Relaxed point defects in V2C (Pbcn)

Each is one defect in a periodic cell, named by the atoms that it adds and removes. Nearby atoms may have rearranged, and its site needn't be the most stable one. Unless it was free, the lattice is the bulk crystal's, which may come from another functional.

One interstitial N atom (C24NV48), relaxed in r2SCAN with the lattice free:
73
Lattice="9.044 -11.4939 -0.0054 13.5684 -17.2414 -5.0119 13.5668 0.0006 -0.0063" pbc="T T T"
V 32.836 -25.19 -4.662
V 23.725 -19.399 -4.665
V 23.779 -25.195 -4.65
V 28.288 -25.199 -4.635
V 19.19 -22.317 -4.645
V 23.705 -22.305 -4.627
V 28.253 -22.328 -4.633
V 28.326 -19.466 -4.617
V 19.248 -19.441 -4.64
V 14.677 -16.574 -4.645
V 19.18 -16.57 -4.643
V 23.686 -16.569 -4.643
C 20.363 -23.708 -3.779
C 24.869 -23.702 -3.777
C 29.413 -23.714 -3.778
C 27.14 -20.857 -3.775
C 18.093 -20.834 -3.77
C 22.602 -20.827 -3.758
C 15.833 -17.962 -3.766
C 20.337 -17.956 -3.76
C 24.864 -17.966 -3.764
C 13.574 -15.1 -3.774
C 18.085 -15.094 -3.76
C 22.62 -15.083 -3.779
V 25.981 -19.46 -2.911
V 16.924 -19.448 -2.891
V 21.438 -19.435 -2.883
V 16.987 -16.574 -2.896
V 21.512 -16.555 -2.909
V 26.035 -16.58 -2.913
V 12.412 -13.703 -2.905
V 16.899 -13.707 -2.919
V 21.505 -13.653 -2.871
V 12.479 -10.827 -2.89
V 16.98 -10.825 -2.887
V 21.544 -10.818 -2.897
V 23.812 -15.054 -2.169
V 14.665 -17.917 -2.135
V 19.187 -17.904 -2.132
V 23.704 -17.917 -2.141
V 14.727 -15.044 -2.142
V 19.203 -15.037 -2.085
V 10.157 -12.154 -2.146
V 14.657 -12.161 -2.141
V 19.24 -12.222 -2.108
V 10.218 -9.288 -2.137
V 14.73 -9.286 -2.135
V 19.251 -9.305 -2.133
C 13.567 -13.651 -1.269
C 22.791 -13.654 -1.26
C 17.912 -13.646 -1.271
N 20.352 -13.627 -1.266
C 11.313 -10.771 -1.265
C 15.818 -10.768 -1.262
C 20.355 -10.764 -1.265
C 9.048 -7.9 -1.264
C 13.565 -7.897 -1.252
C 18.091 -7.904 -1.274
C 6.779 -5.033 -1.262
C 11.304 -5.018 -1.259
C 15.84 -5.045 -1.264
V 12.473 -12.168 -0.393
V 21.467 -12.222 -0.421
V 16.981 -12.146 -0.378
V 7.885 -9.297 -0.392
V 12.404 -9.295 -0.389
V 16.919 -9.286 -0.395
V 7.956 -6.414 -0.391
V 12.464 -6.412 -0.396
V 16.999 -6.427 -0.391
V 3.364 -3.552 -0.39
V 7.847 -3.551 -0.358
V 12.454 -3.547 -0.437
